Relaxed crystal structures

Mg7Au2In (I4/mmm), relaxed in r2SCAN:
{"group": "I4/mmm", "cell": {"a": 4.554, "c": 20.948}, "sites": [["Mg", "2a", 0, 0, 0], ["Mg", "4d", 0, 0.5, 0.25], ["Mg", "8g", 0, 0.5, 0.1012], ["Au", "4e", 0, 0, 0.1717], ["In", "2b", 0, 0, 0.5]]}

SrMg4Ag (Pmma), relaxed in r2SCAN:
{"group": "Pmma", "cell": {"a": 8.881, "b": 4.45, "c": 7.905}, "sites": [["Sr", "2e", 0.25, 0, 0.3982], ["Mg", "2a", 0, 0, 0], ["Mg", "2f", 0.25, 0.5, 0.0439], ["Mg", "4j", 0.0623, 0.5, 0.7071], ["Ag", "2e", 0.25, 0, 0.8041]]}

SrMg4Ag (Cmcm), relaxed in r2SCAN:
{"group": "Cmcm", "cell": {"a": 4.465, "b": 17.778, "c": 7.935}, "sites": [["Sr", "4c", 0, 0.1204, 0.25], ["Ag", "4c", 0, 0.7628, 0.25], ["Mg", "8f", 0, 0.3122, 0.0601], ["Mg", "4c", 0, 0.9186, 0.25], ["Mg", "4b", 0, 0.5, 0]]}

CaMg8Pd4 (I4/mmm), relaxed in r2SCAN:
{"group": "I4/mmm", "cell": {"a": 9.388, "c": 5.662}, "sites": [["Ca", "2a", 0, 0, 0], ["Mg", "8i", 0.3349, 0, 0], ["Mg", "8j", 0.2767, 0.5, 0], ["Pd", "8f", 0.25, 0.25, 0.25]]}

LaMg5Zn2 (Immm), relaxed in r2SCAN:
{"group": "Immm", "cell": {"a": 4.146, "b": 8.293, "c": 10.621}, "sites": [["La", "2a", 0, 0, 0], ["Mg", "2d", 0.5, 0, 0.5], ["Mg", "8l", 0, 0.1891, 0.3466], ["Zn", "4j", 0.5, 0, 0.2356]]}

LaMg6Ge2 (P-3m1), relaxed in r2SCAN:
{"group": "P-3m1", "cell": {"a": 4.771, "c": 10.146}, "sites": [["La", "1a", 0, 0, 0], ["Ge", "2d", "1/3", "2/3", 0.1785], ["Mg", "2d", "1/3", "2/3", 0.7697], ["Mg", "2c", 0, 0, 0.3498], ["Mg", "2d", "1/3", "2/3", 0.4548]]}

LaMg6Zn2 (P4/mmm), relaxed in r2SCAN:
{"group": "P4/mmm", "cell": {"a": 4.543, "c": 9.876}, "sites": [["La", "1a", 0, 0, 0], ["Mg", "1b", 0, 0, 0.5], ["Mg", "1d", 0.5, 0.5, 0.5], ["Mg", "4i", 0, 0.5, 0.2799], ["Zn", "2h", 0.5, 0.5, 0.1226]]}
